Relaxed crystal structures

FeV2S4 (C2/m), relaxed in r2SCAN:
{"group": "I2/m", "cell": {"a": 5.9, "b": 3.466, "c": 11.407, "beta": 91.95}, "sites": [["Fe", "2a", 0, 0, 0], ["V", "4i", 0.9655, 0, 0.2596], ["S", "4i", 0.3419, 0, 0.3622], ["S", "4i", 0.3331, 0, 0.8807]]}

KMnFeS3 (C2221), relaxed in r2SCAN:
{"group": "C222_1", "cell": {"a": 9.269, "b": 11.202, "c": 5.517}, "sites": [["K", "4b", 0, 0.668, 0.25], ["Fe", "4a", 0.8475, 0, 0], ["Mn", "4a", 0.1548, 0, 0], ["S", "4b", 0, 0.1142, 0.25], ["S", "8c", 0.2159, 0.3878, 0.2405]]}

KMnFeS3 (C2221), relaxed in r2SCAN:
{"group": "C222_1", "cell": {"a": 9.411, "b": 11.442, "c": 5.894}, "sites": [["K", "4b", 0, 0.687, 0.25], ["Fe", "4a", 0.8465, 0, 0], ["Mn", "4a", 0.1776, 0, 0], ["S", "4b", 0, 0.1077, 0.25], ["S", "8c", 0.2202, 0.38, 0.2161]]}

CsMnFeS3 (C2221), relaxed in r2SCAN:
{"group": "C222_1", "cell": {"a": 9.759, "b": 11.838, "c": 5.589}, "sites": [["Cs", "4b", 0, 0.6696, 0.25], ["Fe", "4a", 0.8544, 0, 0], ["Mn", "4a", 0.1477, 0, 0], ["S", "4b", 0, 0.108, 0.25], ["S", "8c", 0.2293, 0.3951, 0.2403]]}

RbMnFeS3 (C2221), relaxed in r2SCAN:
{"group": "C222_1", "cell": {"a": 9.464, "b": 11.424, "c": 5.548}, "sites": [["Rb", "4b", 0, 0.6692, 0.25], ["Fe", "4a", 0.8504, 0, 0], ["Mn", "4a", 0.152, 0, 0], ["S", "4b", 0, 0.1121, 0.25], ["S", "8c", 0.2213, 0.3905, 0.2403]]}

CuFe2S3 (Pnma), relaxed in r2SCAN:
{"group": "Pnma", "cell": {"a": 6.223, "b": 11.027, "c": 6.428}, "sites": [["Cu", "4c", 0.1196, 0.25, 0.5812], ["Fe", "8d", 0.1325, 0.0858, 0.0829], ["S", "4c", 0.2548, 0.25, 0.9101], ["S", "8d", 0.2641, 0.0855, 0.4104]]}

LaMnFeS4 (I222), relaxed in r2SCAN:
{"group": "I222", "cell": {"a": 7.249, "b": 7.248, "c": 5.866}, "sites": [["La", "2a", 0, 0, 0], ["Mn", "2b", 0.5, 0, 0], ["Fe", "2d", 0, 0.5, 0], ["S", "8k", 0.1733, 0.6712, 0.2399]]}

TlMnFeS3 (C2221), relaxed in r2SCAN:
{"group": "C222_1", "cell": {"a": 9.287, "b": 10.975, "c": 5.533}, "sites": [["Tl", "4b", 0, 0.6546, 0.25], ["Fe", "4a", 0.8486, 0, 0], ["Mn", "4a", 0.1546, 0, 0], ["S", "4b", 0, 0.1158, 0.25], ["S", "8c", 0.2148, 0.387, 0.2398]]}

RbMnFeS3 (Pnna), relaxed in r2SCAN:
{"group": "Pnna", "cell": {"a": 11.421, "b": 5.549, "c": 9.462}, "sites": [["Rb", "4d", 0.9193, 0.25, 0.25], ["Fe", "4c", 0.25, 0, 0.3996], ["Mn", "4c", 0.25, 0, 0.0979], ["S", "4d", 0.3621, 0.25, 0.25], ["S", "8e", 0.1405, 0.2402, 0.5288]]}

RbMnFeS3 (C2221), relaxed in r2SCAN:
{"group": "C222_1", "cell": {"a": 3.793, "b": 14.815, "c": 9.911}, "sites": [["Rb", "4b", 0, 0.2414, 0.25], ["Mn", "4a", 0.55, 0, 0], ["Fe", "4b", 0, 0.9658, 0.25], ["S", "4b", 0, 0.5536, 0.25], ["S", "8c", 0.0084, 0.1126, 0.9402]]}
